Relaxed surfaces of Zn7As8Sn2Na2 (P42/nmc)

Miller indices refer to the conventional cell with roughly a = 4.1 Å, c = 49.0 Å. A slab's termination, or an adsorbate's site, needn't be the most stable one. Unless it was free, the lattice is the bulk crystal's, which may come from another functional.

A (001) slab (16 As, 4 Na, 4 Sn and 14 Zn atoms), relaxed in r2SCAN+rVV10:
38
Lattice="4.1316 0 0 0 4.1316 0 0 0 61.6556" pbc="T T F"
Na 2.066 0 7.482
As 0 2.066 8.344
Zn 2.066 2.066 9.793
Zn 0 0 9.986
As 2.066 0 11.383
Zn 2.066 2.066 12.826
As 0 2.066 14.095
Sn 0 0 15.698
As 2.066 0 17.302
Zn 2.066 2.066 18.61
As 0 2.066 19.919
Sn 0 0 21.522
As 2.066 0 23.125
Zn 2.066 2.066 24.393
As 0 2.066 25.837
Zn 0 0 27.231
Zn 2.066 2.066 27.428
As 2.066 0 28.854
Na 0 2.066 29.79
Na 2.066 0 31.866
As 0 2.066 32.802
Zn 0 0 34.227
Zn 2.066 2.066 34.424
As 2.066 0 35.819
Zn 0 0 37.263
As 0 2.066 38.531
Sn 2.066 2.066 40.134
As 2.066 0 41.737
Zn 0 0 43.045
As 0 2.066 44.354
Sn 2.066 2.066 45.957
As 2.066 0 47.56
Zn 0 0 48.83
As 0 2.066 50.273
Zn 2.066 2.066 51.67
Zn 0 0 51.863
As 2.066 0 53.312
Na 0 2.066 54.174

A (109) slab (64 As, 16 Na, 16 Sn and 56 Zn atoms), relaxed in r2SCAN+rVV10:
152
Lattice="4.1316 0 0 0 61.446 0 0 0 28.5557" pbc="T T F"
Sn 2.066 38.047 7.046
Sn 2.066 45.237 7.118
Zn 2.066 30.778 7.668
As 2.066 28.343 7.948
Zn 0 34.322 7.929
As 0 31.932 8.014
As 2.066 35.518 8.069
Zn 0 41.457 8.05
Na 2.066 55.589 8.15
As 2.066 42.716 8.191
Zn 2.066 52.413 8.296
As 0 39.083 8.366
Zn 0 48.607 8.412
As 0 46.261 8.516
As 2.066 49.994 8.501
Na 0 26.408 8.884
Zn 0 29.404 8.909
As 0 53.571 8.928
Zn 2.066 60.275 9.515
Na 2.066 23.018 9.627
As 2.066 3.551 9.81
Zn 0 51.177 9.795
As 2.066 57.873 9.933
As 0 0.011 10.014
As 2.066 10.573 10.017
Zn 2.066 19.936 10.092
As 0 14.26 10.444
As 0 21.199 10.523
Zn 0 31.857 10.535
As 2.066 17.527 10.562
Zn 2.066 28.349 10.552
As 0 7.203 10.732
Sn 2.066 35.402 10.699
Zn 0 38.971 10.819
Sn 2.066 42.585 10.81
Zn 2.066 1.404 10.917
Zn 0 46.052 10.915
Sn 0 4.606 11.046
Na 0 55.909 10.997
Zn 0 59.155 11.015
Zn 2.066 8.394 11.07
Sn 0 11.76 11.116
As 2.066 25.745 11.076
Zn 2.066 49.708 11.138
Zn 2.066 15.033 11.393
As 2.066 32.858 11.399
Na 2.066 53.001 11.357
Zn 0 18.629 11.503
As 0 29.456 11.492
As 2.066 40.059 11.559
As 0 36.668 11.687
As 2.066 47.323 11.77
As 0 43.819 11.858
Zn 0 26.917 12.011
As 0 50.901 12.235
Na 0 23.727 12.317
Zn 2.066 57.738 12.429
Na 2.066 20.805 12.915
Zn 0 48.418 12.87
Zn 2.066 17.658 13.085
As 2.066 55.313 13.174
As 2.066 0.876 13.312
As 2.066 7.948 13.548
As 0 58.868 13.527
As 0 4.604 13.685
Zn 2.066 25.797 13.75
As 0 11.767 13.773
As 2.066 15.208 13.978
Zn 0 29.422 14
Sn 2.066 32.886 14.03
As 0 18.83 14.089
Zn 0 36.514 14.138
Sn 2.066 40.07 14.18
Na 0 53.312 14.162
Zn 0 43.493 14.265
Zn 2.066 47.092 14.3
Zn 0 56.519 14.255
Zn 2.066 60.117 14.291
Sn 0 2.095 14.375
Zn 2.066 5.65 14.418
Na 2.066 50.298 14.394
Sn 0 9.279 14.525
As 2.066 23.335 14.467
Zn 2.066 12.742 14.555
As 0 26.956 14.578
Zn 0 16.368 14.806
As 2.066 30.398 14.783
As 2.066 37.561 14.871
As 0 34.216 15.008
As 2.066 44.742 15.029
As 0 41.289 15.243
As 0 48.297 15.381
Zn 0 24.506 15.471
Na 0 21.359 15.641
Zn 2.066 55.192 15.686
Zn 0 45.872 16.127
Na 2.066 18.437 16.238
As 2.066 52.709 16.32
Zn 2.066 15.247 16.545
As 2.066 59.792 16.698
As 0 56.288 16.786
As 2.066 5.497 16.869
As 0 2.106 16.997
As 2.066 12.708 17.064
Zn 2.066 23.535 17.053
As 0 9.307 17.157
Zn 0 27.132 17.163
Na 0 50.61 17.198
Sn 2.066 30.404 17.44
Zn 0 53.903 17.417
As 0 16.42 17.48
Zn 0 33.77 17.486
Sn 2.066 37.559 17.51
Zn 2.066 44.456 17.541
Zn 0 40.761 17.638
Na 2.066 47.701 17.559
Zn 2.066 57.559 17.641
Zn 2.066 3.193 17.737
Sn 0 61.026 17.745
As 2.066 34.962 17.823
Sn 0 6.762 17.857
Zn 2.066 10.307 18.021
Zn 0 13.815 18.004
As 2.066 20.966 18.033
As 0 24.638 17.994
As 2.066 27.905 18.112
Zn 0 22.228 18.464
As 0 31.591 18.538
As 2.066 42.153 18.541
As 0 45.738 18.622
As 0 38.614 18.745
Zn 2.066 52.434 18.76
Na 0 19.146 18.928
Zn 0 43.336 19.041
Zn 2.066 12.761 19.647
As 2.066 50.04 19.628
Na 2.066 15.757 19.672
As 2.066 57.35 20.039
As 0 53.617 20.054
Zn 2.066 55.003 20.144
As 2.066 3.081 20.19
Zn 0 51.198 20.26
Na 0 48.022 20.406
As 0 60.895 20.365
Zn 2.066 0.707 20.505
As 0 6.647 20.487
As 2.066 10.233 20.541
Zn 2.066 7.843 20.627
As 0 13.821 20.608
Zn 0 11.387 20.888
Sn 0 58.374 21.437
Sn 0 4.117 21.509

A (114) slab (64 As, 16 Na, 16 Sn and 56 Zn atoms), relaxed in r2SCAN+rVV10 with the first 56 atoms held:
152
Lattice="5.8429 0 0 0 50.2943 0 0 0 26.1409" pbc="T T F"
Na 4.382 9.853 11.078
As 4.382 22.688 11.141
Na 4.382 35 11.078
As 4.382 47.835 11.141
As 1.461 10.762 11.295
As 1.461 35.91 11.295
Zn 0 5.001 11.421
Zn 2.921 30.148 11.421
Zn 2.921 5.19 11.466
Zn 0 30.337 11.466
Sn 0 18.239 11.58
Sn 2.921 43.386 11.58
As 1.461 0.663 11.886
As 1.461 25.81 11.886
As 4.382 13.699 11.997
As 4.382 38.846 11.997
Zn 2.921 21.074 12.257
Zn 0 46.221 12.257
As 4.382 3.303 12.517
As 4.382 28.45 12.517
As 1.461 16.339 12.628
As 1.461 41.486 12.628
Sn 0 23.909 12.934
Sn 2.921 49.056 12.934
Zn 0 11.812 13.048
Zn 2.921 36.959 13.048
Zn 2.921 12 13.093
Zn 0 37.148 13.093
As 1.461 6.239 13.219
As 1.461 31.386 13.219
Na 4.382 7.149 13.436
As 4.382 19.461 13.373
Na 4.382 32.296 13.436
As 4.382 44.608 13.373
Zn 0 1.558 13.602
Zn 2.921 26.705 13.602
Zn 0 14.765 13.753
Zn 2.921 39.912 13.753
Na 1.461 9.174 13.92
Na 1.461 34.321 13.92
As 1.461 22.009 13.982
As 1.461 47.156 13.982
As 4.382 10.084 14.137
As 4.382 35.231 14.137
Zn 2.921 4.322 14.262
Zn 0 4.511 14.308
Zn 0 29.469 14.262
Zn 2.921 29.658 14.308
Sn 2.921 17.561 14.421
Sn 0 42.708 14.421
As 4.382 25.131 14.728
As 4.382 50.278 14.728
As 1.461 13.02 14.838
As 1.461 38.167 14.838
Zn 0 20.396 15.098
Zn 2.921 45.543 15.098
As 1.393 7.671 7.419
Na 4.346 8.518 7.359
As 1.528 32.818 7.419
Na 4.418 33.665 7.359
Zn 3.259 13.438 7.918
Zn 5.505 38.585 7.918
As 3.645 21.187 8.047
As 5.119 46.335 8.047
Na 1.444 10.546 8.203
Na 1.477 35.693 8.203
As 1.903 22.771 8.285
As 1.018 47.918 8.285
As 4.405 11.487 8.405
As 4.36 36.634 8.405
Zn 2.798 6.165 8.594
Sn 2.541 18.778 8.637
Zn 0.124 31.312 8.594
Sn 0.38 43.925 8.637
As 4.193 1.033 8.75
Zn 0.169 6.115 8.742
Zn 0.729 16.746 8.671
As 4.571 26.18 8.75
Zn 2.753 31.262 8.742
Zn 2.193 41.893 8.671
As 1.488 14.463 9.037
As 1.433 39.61 9.037
Zn 5.784 2.652 9.096
Zn 2.98 27.799 9.096
Zn 5.78 21.712 9.383
Zn 2.984 46.859 9.383
As 1.685 4.116 9.522
As 1.236 29.263 9.522
As 4.402 17.141 9.69
As 4.362 42.288 9.69
Sn 2.948 24.565 10.029
Sn 5.816 49.712 10.029
Zn 0.005 12.728 10.148
Zn 2.917 37.875 10.148
Zn 2.972 12.403 10.325
Zn 5.793 37.55 10.325
As 4.363 6.907 10.362
As 4.401 32.054 10.362
As 1.403 20.122 10.578
As 1.519 45.269 10.578
Zn 3.159 2.021 10.728
Na 1.452 7.938 10.656
Zn 5.605 27.168 10.728
Na 1.47 33.085 10.656
Zn 2.955 15.45 10.845
Zn 5.809 40.597 10.845
As 1.433 2.629 15.311
As 1.488 27.776 15.311
As 4.318 15.651 15.503
As 4.446 40.798 15.503
Zn 5.357 11.83 15.764
Sn 2.917 23.205 15.758
Zn 3.408 36.978 15.764
Sn 0.004 48.352 15.758
Zn 2.73 11.025 15.859
Zn 0.192 36.172 15.859
As 4.377 5.627 15.982
As 4.387 30.775 15.982
As 1.303 18.572 16.229
As 1.619 43.719 16.229
Zn 2.904 0.874 16.455
Na 1.51 6.277 16.459
Zn 0.017 26.021 16.455
Na 1.411 31.424 16.459
Zn 2.51 14.439 16.577
Zn 0.412 39.586 16.577
Na 4.617 8.567 16.963
As 4.632 21.609 16.952
Na 4.148 33.714 16.963
As 4.133 46.756 16.952
Zn 3.939 3.604 17.054
Zn 3.017 19.926 17.083
Zn 4.825 28.751 17.054
Zn 5.748 45.073 17.083
As 1.775 9.3 17.224
As 1.146 34.447 17.224
Zn 0.296 1.634 17.258
Zn 2.625 26.781 17.258
Sn 5.497 16.811 17.608
Sn 3.268 41.958 17.608
As 1.686 24.495 17.674
As 1.236 49.642 17.674
As 4.882 12.856 17.969
As 3.883 38.003 17.969
Zn 0.595 11.077 18.098
Zn 2.327 36.224 18.098
As 0.888 14.51 18.351
As 2.033 39.657 18.351
As 4.112 1.797 18.51
As 4.652 26.944 18.51
Sn 5.073 24.024 18.681
Sn 3.691 49.171 18.681

A (114) slab (64 As, 16 Na, 16 Sn and 56 Zn atoms), relaxed in r2SCAN+rVV10 with the first 56 atoms held:
152
Lattice="5.8429 0 0 0 50.2943 0 0 0 26.1409" pbc="T T F"
Na 4.382 9.853 11.078
As 4.382 22.688 11.141
Na 4.382 35 11.078
As 4.382 47.835 11.141
As 1.461 10.762 11.295
As 1.461 35.91 11.295
Zn 0 5.001 11.421
Zn 2.921 30.148 11.421
Zn 2.921 5.19 11.466
Zn 0 30.337 11.466
Sn 0 18.239 11.58
Sn 2.921 43.386 11.58
As 1.461 0.663 11.886
As 1.461 25.81 11.886
As 4.382 13.699 11.997
As 4.382 38.846 11.997
Zn 2.921 21.074 12.257
Zn 0 46.221 12.257
As 4.382 3.303 12.517
As 4.382 28.45 12.517
As 1.461 16.339 12.628
As 1.461 41.486 12.628
Sn 0 23.909 12.934
Sn 2.921 49.056 12.934
Zn 0 11.812 13.048
Zn 2.921 36.959 13.048
Zn 2.921 12 13.093
Zn 0 37.148 13.093
As 1.461 6.239 13.219
As 1.461 31.386 13.219
Na 4.382 7.149 13.436
As 4.382 19.461 13.373
Na 4.382 32.296 13.436
As 4.382 44.608 13.373
Zn 0 1.558 13.602
Zn 2.921 26.705 13.602
Zn 0 14.765 13.753
Zn 2.921 39.912 13.753
Na 1.461 9.174 13.92
Na 1.461 34.321 13.92
As 1.461 22.009 13.982
As 1.461 47.156 13.982
As 4.382 10.084 14.137
As 4.382 35.231 14.137
Zn 2.921 4.322 14.262
Zn 0 4.511 14.308
Zn 0 29.469 14.262
Zn 2.921 29.658 14.308
Sn 2.921 17.561 14.421
Sn 0 42.708 14.421
As 4.382 25.131 14.728
As 4.382 50.278 14.728
As 1.461 13.02 14.838
As 1.461 38.167 14.838
Zn 0 20.396 15.098
Zn 2.921 45.543 15.098
As 1.391 7.672 7.423
Na 4.344 8.522 7.358
As 1.531 32.819 7.423
Na 4.42 33.67 7.358
Zn 3.255 13.44 7.916
Zn 5.51 38.587 7.916
As 3.651 21.196 7.99
As 5.113 46.343 7.99
Na 1.44 10.55 8.202
Na 1.481 35.697 8.202
As 1.89 22.774 8.259
As 1.031 47.921 8.259
As 4.401 11.488 8.407
As 4.364 36.636 8.407
Zn 2.797 6.165 8.592
Zn 0.125 31.312 8.592
As 4.205 1.021 8.747
Zn 0.17 6.111 8.744
Zn 0.758 16.773 8.677
Sn 2.559 18.805 8.655
As 4.559 26.168 8.747
Zn 2.752 31.258 8.744
Zn 2.163 41.92 8.677
Sn 0.362 43.952 8.655
As 1.488 14.469 9.041
As 1.433 39.616 9.041
Zn 5.8 2.634 9.101
Zn 2.965 27.781 9.101
Zn 5.764 21.71 9.371
Zn 3 46.857 9.371
As 1.684 4.117 9.531
As 1.237 29.264 9.531
As 4.412 17.14 9.685
As 4.352 42.287 9.685
Sn 2.932 24.543 10.019
Sn 5.832 49.69 10.019
Zn 5.842 12.733 10.144
Zn 2.923 37.88 10.144
Zn 2.958 12.417 10.321
Zn 5.806 37.564 10.321
As 4.362 6.906 10.364
As 4.402 32.053 10.364
As 1.39 20.138 10.586
As 1.532 45.285 10.586
Zn 3.178 1.996 10.73
Na 1.452 7.943 10.651
Zn 5.587 27.143 10.73
Na 1.47 33.09 10.651
Zn 2.962 15.46 10.843
Zn 5.803 40.607 10.843
As 1.425 2.639 15.354
As 1.497 27.786 15.354
As 4.32 15.649 15.505
As 4.444 40.796 15.505
Zn 5.359 11.825 15.763
Sn 2.927 23.197 15.76
Zn 3.406 36.972 15.763
Sn 5.838 48.344 15.76
Zn 2.727 11.023 15.856
Zn 0.194 36.17 15.856
As 4.371 5.578 16.003
As 4.393 30.725 16.003
As 1.307 18.573 16.232
As 1.614 43.721 16.232
Zn 2.88 0.819 16.44
Zn 0.041 25.966 16.44
Na 1.503 6.275 16.462
Na 1.418 31.422 16.462
Zn 2.523 14.423 16.583
Zn 0.398 39.57 16.583
Zn 3.679 3.504 16.906
Zn 5.085 28.651 16.906
Na 4.604 8.545 16.954
As 4.64 21.616 16.963
Na 4.161 33.692 16.954
As 4.124 46.763 16.963
Zn 3.016 19.942 17.074
Zn 5.748 45.089 17.074
As 1.766 9.293 17.214
As 1.156 34.44 17.214
Zn 0.264 1.643 17.279
Zn 2.658 26.79 17.279
Sn 5.527 16.787 17.605
Sn 3.238 41.934 17.605
As 1.708 24.506 17.677
As 1.213 49.653 17.677
As 4.883 12.849 17.969
As 3.881 37.996 17.969
Zn 0.585 11.062 18.102
Zn 2.337 36.209 18.102
As 0.902 14.483 18.363
As 2.019 39.63 18.363
As 4.074 1.809 18.498
As 4.691 26.956 18.498
Sn 5.088 24.097 18.716
Sn 3.676 49.244 18.716

A (108) slab (48 As, 12 Na, 12 Sn and 42 Zn atoms), relaxed in r2SCAN+rVV10 with the first 38 atoms held:
114
Lattice="4.1316 0 0 0 59.0375 0 0 0 24.5442" pbc="T T F"
Na 2.066 6.957 10.833
Na 2.066 36.476 10.833
Zn 2.066 3.682 11.114
Zn 0 0.171 11.234
Zn 2.066 33.362 11.222
Sn 2.066 55.67 11.336
Zn 0 52.098 11.416
Sn 2.066 48.527 11.496
Zn 2.066 11.797 11.61
Zn 0 44.988 11.598
Zn 2.066 41.477 11.719
As 2.066 1.368 12.043
As 0 5.026 12.021
As 2.066 30.887 12.043
As 0 34.545 12.021
As 2.066 23.665 12.15
As 2.066 53.183 12.15
As 0 27.481 12.235
As 0 57 12.235
As 2.066 16.521 12.309
As 2.066 46.04 12.309
As 0 20.338 12.395
As 0 49.856 12.395
As 2.066 9.458 12.523
As 0 13.116 12.501
As 2.066 38.976 12.523
As 0 42.635 12.501
Zn 0 32.044 12.825
Zn 0 2.687 12.934
Zn 2.066 28.533 12.946
Sn 0 24.995 13.048
Zn 2.066 21.423 13.128
Sn 0 17.851 13.208
Zn 2.066 14.313 13.31
Zn 0 40.159 13.322
Zn 0 10.801 13.431
Na 0 7.526 13.711
Na 0 37.045 13.711
Na 2.066 9.337 7.509
Na 2.066 38.681 7.456
Sn 2.066 58.018 7.486
Sn 2.066 50.888 7.689
Zn 2.066 6.145 7.924
Zn 2.066 35.533 8.031
Zn 0 2.386 8.439
As 2.066 3.767 8.429
As 0 7.363 8.438
As 0 36.807 8.415
As 2.066 26.065 8.528
Zn 2.066 14.218 8.607
As 2.066 18.962 8.629
As 2.066 33.141 8.641
Zn 0 54.338 8.586
Zn 2.066 43.7 8.691
As 2.066 55.591 8.702
As 0 0.076 8.808
As 0 29.754 8.788
Zn 0 47.234 8.77
As 0 15.456 8.934
As 2.066 48.45 8.852
As 0 44.851 9.03
As 0 51.969 8.963
As 2.066 11.785 9.102
As 2.066 41.235 9.079
As 0 22.708 9.243
Zn 2.066 30.719 9.486
Zn 0 34.285 9.48
Zn 0 5.047 9.563
Zn 2.066 23.894 9.637
Sn 0 27.281 9.591
Sn 0 20.153 9.745
Zn 2.066 16.896 9.89
Zn 0 42.351 9.928
Zn 0 13.157 9.989
Na 0 9.9 10.266
Na 0 39.257 10.283
Na 2.066 4.584 14.278
Na 2.066 34.264 14.261
Zn 2.066 1.327 14.555
Zn 2.066 31.17 14.617
Zn 0 56.625 14.654
Sn 2.066 53.369 14.8
Zn 0 49.627 14.907
Zn 2.066 9.437 14.982
Sn 2.066 46.24 14.953
Zn 2.066 39.237 15.064
Zn 0 42.802 15.058
As 2.066 50.813 15.302
As 0 2.699 15.442
As 2.066 28.67 15.514
As 0 32.287 15.465
As 2.066 21.552 15.581
As 2.066 58.065 15.611
As 2.066 14.408 15.736
As 0 25.071 15.692
As 0 17.93 15.842
Zn 2.066 26.287 15.774
As 2.066 43.767 15.756
Zn 0 0.266 15.938
Zn 0 29.821 15.853
As 0 40.38 15.904
As 0 54.559 15.915
Zn 2.066 19.183 15.959
As 0 47.456 16.016
As 2.066 7.121 16.107
As 0 10.717 16.115
Zn 2.066 12.098 16.105
As 2.066 36.714 16.129
Zn 0 37.988 16.513
Zn 0 8.339 16.62
Sn 0 22.633 16.855
Na 0 5.147 17.036
Sn 0 15.504 17.058
Na 0 34.84 17.088

A (114) slab (64 As, 16 Na, 16 Sn and 56 Zn atoms), relaxed in r2SCAN+rVV10 with the first 56 atoms held:
152
Lattice="5.8429 0 0 0 50.2943 0 0 0 26.186" pbc="T T F"
Na 1.461 11.889 11.078
As 1.461 24.724 11.141
Na 1.461 37.036 11.078
As 1.461 49.871 11.141
As 4.382 12.799 11.295
As 4.382 37.946 11.295
Zn 2.921 7.038 11.421
Zn 0 32.185 11.421
Zn 0 7.226 11.466
Zn 2.921 32.373 11.466
Sn 2.921 20.276 11.58
Sn 0 45.423 11.58
As 4.382 2.699 11.886
As 4.382 27.846 11.886
As 1.461 15.735 11.997
As 1.461 40.882 11.997
Zn 0 23.111 12.257
Zn 2.921 48.258 12.257
As 1.461 5.339 12.517
As 1.461 30.486 12.517
As 4.382 18.375 12.628
As 4.382 43.522 12.628
Sn 0 0.799 12.934
Sn 2.921 25.946 12.934
Zn 2.921 13.848 13.048
Zn 0 38.995 13.048
Zn 0 14.037 13.093
Zn 2.921 39.184 13.093
As 4.382 8.275 13.219
As 4.382 33.423 13.219
Na 1.461 9.185 13.436
As 1.461 21.497 13.373
Na 1.461 34.332 13.436
As 1.461 46.645 13.373
Zn 2.921 3.595 13.602
Zn 0 28.742 13.602
Zn 2.921 16.801 13.753
Zn 0 41.948 13.753
Na 4.382 11.21 13.92
Na 4.382 36.358 13.92
As 4.382 24.045 13.982
As 4.382 49.192 13.982
As 1.461 12.12 14.137
As 1.461 37.267 14.137
Zn 0 6.359 14.262
Zn 2.921 6.548 14.308
Zn 2.921 31.506 14.262
Zn 0 31.695 14.308
Sn 0 19.597 14.421
Sn 2.921 44.744 14.421
As 1.461 2.02 14.728
As 1.461 27.167 14.728
As 4.382 15.056 14.838
As 4.382 40.204 14.838
Zn 2.921 22.432 15.098
Zn 0 47.579 15.098
As 4.309 9.713 7.419
Na 1.419 10.566 7.354
As 4.429 34.842 7.439
Na 1.469 35.747 7.493
Zn 0.331 15.475 7.915
As 0.737 23.24 7.994
Na 4.374 37.924 8.002
Na 4.359 12.589 8.203
As 4.818 24.819 8.263
Sn 3.391 45.966 8.331
As 2.166 48.411 8.289
As 3.887 50.017 8.278
As 1.478 13.526 8.407
As 1.414 38.54 8.547
Zn 5.713 8.206 8.591
Zn 3.03 33.323 8.594
As 1.246 3.096 8.743
Zn 3.084 8.16 8.741
Zn 3.686 18.815 8.681
Sn 5.487 20.848 8.651
As 1.647 28.205 8.745
Zn 5.671 33.288 8.738
As 4.108 41.378 8.857
As 4.409 16.508 9.04
Zn 2.85 4.702 9.094
Zn 0.056 29.822 9.094
Zn 2.852 23.753 9.374
Zn 0.074 42.708 9.379
Zn 5.828 48.946 9.407
As 4.599 6.158 9.527
As 4.153 31.278 9.541
As 1.492 19.177 9.684
As 1.637 44.386 9.822
Sn 2.859 1.484 10.033
Sn 0.022 26.588 10.022
Zn 2.92 14.769 10.145
Zn 2.923 39.604 10.122
Zn 5.829 39.849 10.08
Zn 0.035 14.456 10.322
As 1.437 8.944 10.364
As 1.471 34.069 10.377
As 4.385 47.259 10.491
As 4.313 22.172 10.585
Na 4.388 35.177 10.584
Zn 0.222 4.071 10.726
Na 4.372 9.981 10.653
Zn 2.689 29.202 10.713
Zn 0.042 17.498 10.844
Zn 3.042 42.565 10.795
As 4.345 4.676 15.355
As 4.453 29.827 15.388
As 1.399 17.686 15.505
As 1.491 42.88 15.478
Sn 2.911 0.088 15.759
Zn 2.438 13.86 15.763
Sn 0.014 25.224 15.759
Zn 2.373 38.909 15.825
Zn 5.649 13.06 15.856
Zn 5.625 38.42 15.932
As 1.449 7.615 16.003
As 1.572 32.671 16.041
As 4.23 20.61 16.231
As 4.51 45.793 16.229
Zn 5.798 2.851 16.441
Zn 2.98 27.941 16.447
Na 4.425 8.314 16.461
Zn 5.442 16.463 16.584
Na 1.926 35.462 16.645
Na 4.582 33.141 16.659
Zn 3.059 41.448 16.661
Zn 0.743 5.54 16.897
Zn 2.311 30.569 16.874
Na 1.681 10.581 16.954
As 1.724 23.65 16.966
As 1.179 48.821 16.969
Zn 0.102 21.971 17.072
Zn 2.809 47.165 17.077
As 4.687 11.329 17.214
Zn 3.182 3.678 17.277
Zn 5.604 28.786 17.296
As 5.106 36.371 17.336
Sn 2.6 18.827 17.607
Sn 0.254 43.999 17.553
As 4.131 1.393 17.677
As 4.638 26.515 17.686
As 1.024 40.251 17.803
As 1.961 14.884 17.97
Zn 3.316 37.693 18.011
Zn 3.508 13.1 18.1
Zn 0.917 37.908 18.237
As 4.92 41.709 18.211
As 3.82 16.521 18.364
As 1.15 3.853 18.496
As 1.786 28.941 18.516
Sn 0.754 1.005 18.732
Sn 2.186 26.102 18.76

A (107) slab (48 As, 12 Na, 12 Sn and 42 Zn atoms), relaxed in r2SCAN+rVV10 with the first 52 atoms held:
114
Lattice="4.1316 0 0 0 56.8276 0 0 0 27.3736" pbc="T T F"
As 2.066 17.164 11.387
Na 0 37.735 11.549
Sn 0 25.666 11.614
Sn 2.066 54.08 11.614
As 0 5.672 11.792
As 0 13.776 11.783
Zn 2.066 22.106 11.909
Zn 0 50.52 11.909
As 2.066 2.022 12.034
As 2.066 10.126 12.025
Sn 0 18.545 12.203
Sn 2.066 46.959 12.203
Na 2.066 34.891 12.268
As 0 55.462 12.43
Zn 2.066 15.02 12.519
Zn 0 43.433 12.519
As 2.066 51.647 12.575
Zn 0 3.392 12.844
Zn 2.066 31.806 12.844
Zn 0 11.522 12.851
Zn 2.066 39.936 12.851
As 0 48.341 13.02
As 2.066 44.526 13.165
Na 0 8.269 13.328
As 0 33.034 13.57
As 0 41.139 13.562
As 2.066 29.384 13.812
As 2.066 37.488 13.803
Na 2.066 5.426 14.046
As 0 25.996 14.209
As 2.066 22.182 14.353
Zn 2.066 2.173 14.523
Zn 2.066 10.303 14.53
Zn 0 30.587 14.523
Zn 0 38.717 14.53
As 0 18.876 14.798
As 2.066 15.061 14.943
Zn 2.066 27.089 14.855
Zn 0 55.503 14.855
Na 0 35.632 15.106
Sn 0 23.564 15.17
Sn 2.066 51.977 15.17
As 0 3.569 15.348
As 0 11.673 15.34
Zn 2.066 20.003 15.465
Zn 0 48.417 15.465
As 2.066 8.023 15.582
As 2.066 56.747 15.59
Sn 0 16.443 15.76
Na 2.066 32.788 15.824
Sn 2.066 44.857 15.76
As 0 53.359 15.987
Zn 2.066 6.687 7.701
Sn 2.066 56.217 7.651
As 0 7.835 8.197
As 2.066 4.245 8.274
Sn 2.066 49.099 8.264
Zn 0 2.901 8.374
Na 2.066 36.889 8.785
As 0 0.588 8.852
Zn 0 52.596 8.952
As 2.066 53.855 8.991
Zn 0 5.642 9.329
Zn 2.066 33.772 9.535
As 0 50.251 9.465
Zn 0 45.523 9.552
As 2.066 46.738 9.566
Zn 2.066 41.997 9.674
Na 0 10.374 9.754
As 0 35.072 9.85
As 0 43.164 9.951
As 2.066 39.568 10.219
As 2.066 31.413 10.288
Na 2.066 7.582 10.551
As 0 28.044 10.565
As 2.066 24.298 10.727
Zn 2.066 4.277 10.894
Zn 0 40.742 11.016
Zn 0 32.613 11.05
Zn 0 0.746 11.263
As 0 20.987 11.345
Zn 2.066 29.026 11.273
Zn 2.066 12.513 11.381
Zn 0 1.182 15.992
As 2.066 49.536 16.028
Zn 2.066 12.95 16.111
Zn 0 41.497 16.1
Zn 2.066 37.909 16.323
Zn 2.066 29.781 16.358
Zn 0 9.418 16.479
As 0 46.225 16.646
Na 0 6.113 16.823
As 2.066 42.479 16.808
As 0 39.11 17.086
As 0 30.955 17.155
As 2.066 27.359 17.422
As 2.066 35.451 17.523
Na 2.066 3.321 17.619
Zn 0 28.526 17.699
As 0 23.785 17.808
Zn 2.066 25 17.821
Zn 0 36.751 17.839
As 2.066 20.272 17.909
Zn 2.066 8.053 18.044
As 0 16.668 18.382
Zn 2.066 17.927 18.421
As 2.066 13.107 18.521
Na 0 33.634 18.588
Zn 2.066 10.794 18.999
As 0 9.45 19.1
Sn 0 21.424 19.109
As 2.066 5.86 19.176
Zn 0 7.009 19.672
Sn 0 14.305 19.722
